Relaxed point defects in Sr5Nb5O17 (Immm)

Each is one defect in a periodic cell, named by the atoms that it adds and removes. Nearby atoms may have rearranged, and its site needn't be the most stable one. Unless it was free, the lattice is the bulk crystal's, which may come from another functional.

One O vacancy (Nb20O67Sr20), relaxed in r2SCAN:
107
Lattice="-7.9902 5.6873 0 -7.9902 -5.6873 0 -1.9975 -2.8436 16.4608" pbc="T T T"
Nb -9.994 -2.863 0.019
Sr -11.971 -0.024 0.003
Sr -7.996 -0.024 0.03
O -11.987 2.634 -0.001
O -3.992 2.623 0.031
Nb -9.982 2.83 0.013
Nb -5.987 2.801 0.018
O -7.99 2.992 0.018
Sr -7.999 5.656 0.062
O -10.138 -1.361 1.337
O -2.145 -1.359 1.317
O -13.84 -1.345 1.307
O -5.844 -1.334 1.297
O -9.852 -4.225 1.509
O -6.115 -4.212 1.514
O -9.878 1.426 1.455
O -6.118 1.447 1.491
O -15.986 -0.281 2.716
O -7.991 -0.252 2.737
O -11.995 0.137 2.815
O -3.985 0.142 2.802
Sr -11.992 -2.922 2.925
Sr -4.007 -2.923 2.916
Nb -9.989 -0.061 2.944
Nb -5.995 -0.06 2.927
Nb -13.991 -0.036 2.944
Sr -7.986 -2.888 3.015
Nb -1.992 -0.037 2.965
Sr -7.986 2.785 2.961
O -13.867 -1.636 4.035
O -2.128 -1.633 4.039
O -10.096 -1.634 4.068
O -5.884 -1.637 4.059
O -6.143 1.344 4.217
O -9.837 1.36 4.197
O -9.754 -4.403 4.302
O -6.235 -4.405 4.309
O -4.034 -3.17 5.572
O -11.952 -3.15 5.575
O -7.992 -2.594 5.603
O -7.998 3.049 5.553
Nb -13.979 -2.873 5.756
Nb -6.004 -2.831 5.849
Nb -10.011 2.808 5.759
Nb -9.993 -2.815 5.853
Sr -8.004 -5.795 6.673
O -13.872 -1.42 6.92
O -2.132 -1.437 6.915
O -10.141 -1.41 7.027
O -5.83 -1.414 7.031
O -9.88 1.52 7.096
O -6.104 1.541 7.098
O -9.8 -4.106 7.208
O -6.202 -4.097 7.215
Sr -7.985 -0.084 7.184
Sr -12.035 0.221 7.198
Sr -3.96 0.229 7.203
Sr -14.036 -2.624 9.162
O -16.05 -0.973 9.23
Sr -9.93 2.923 9.164
Sr -10.102 -2.727 9.342
Sr -5.852 -2.577 9.336
O -12.109 -4.196 9.43
O -8.025 -1.412 9.407
O -11.996 -1.254 9.363
O -3.843 -1.239 9.392
O -7.931 1.401 9.425
O -11.98 1.486 9.423
Nb -11.972 -5.573 10.671
Nb -7.975 0.03 10.668
Nb -11.978 0.09 10.659
Nb -8.003 -5.803 10.901
O -9.962 -5.375 10.869
O -5.973 -0.207 10.866
O -14.003 -0.048 10.86
O -9.982 0.044 10.878
O -7.854 -4.193 12.102
O -12.111 -4.318 12.335
O -16.111 -1.337 12.321
O -11.924 -1.329 12.338
O -12.059 1.377 12.311
O -7.881 1.376 12.269
O -8.064 -1.302 12.38
O -3.861 -1.32 12.358
Nb -12.003 -2.815 13.534
Nb -7.988 -2.826 13.53
Nb -3.966 -2.825 13.534
Sr -13.928 0.034 13.536
Sr -9.994 0.013 13.492
Sr -5.987 -0.028 13.475
Sr -10.045 -5.633 13.594
Nb -15.976 -2.927 13.626
O -9.982 -3.019 13.678
O -13.98 -2.672 13.725
O -5.987 -2.706 13.713
O -9.989 2.662 13.711
O -7.874 -4.395 14.926
O -12.098 -4.328 15.041
O -7.858 1.319 15.005
O -12.108 1.351 15.023
O -8.107 -1.551 15.145
O -16.108 -1.544 15.142
O -11.852 -1.508 15.122
O -3.868 -1.522 15.147
Sr -5.987 -2.878 16.431
Nb -7.993 -5.716 16.452
O -9.983 -5.529 16.459
